Relaxed surfaces of SrCdO2 (R-3m)

Miller indices refer to the conventional cell with roughly a = 3.5 Å, c = 16.8 Å. A slab's termination, or an adsorbate's site, needn't be the most stable one. Unless it was free, the lattice is the bulk crystal's, which may come from another functional.

A (10-14) slab (6 Cd, 12 O and 6 Sr atoms), relaxed in r2SCAN:
24
Lattice="3.5197 0 0 0 6.8682 0 0 0 27.7844" pbc="T T F"
Sr 1.76 1.447 7.631
O 0 3.272 7.724
O 0 6.526 7.794
Cd 1.76 4.931 7.866
O 1.76 1.468 10.147
Sr 0 3.239 10.188
O 1.76 5.046 10.197
Cd 0 6.714 10.18
O 0 0.002 12.606
Cd 1.76 1.634 12.662
O 0 3.268 12.709
Sr 1.76 5.067 12.656
O 1.76 1.796 15.076
Cd 0 3.43 15.123
Sr 0 6.866 15.128
O 1.76 5.062 15.178
O 0 0.018 17.588
Sr 1.76 1.826 17.597
O 0 3.596 17.637
Cd 1.76 5.218 17.605
Cd 0 0.133 19.918
O 1.76 5.406 19.99
O 1.76 1.792 20.06
Sr 0 3.617 20.154
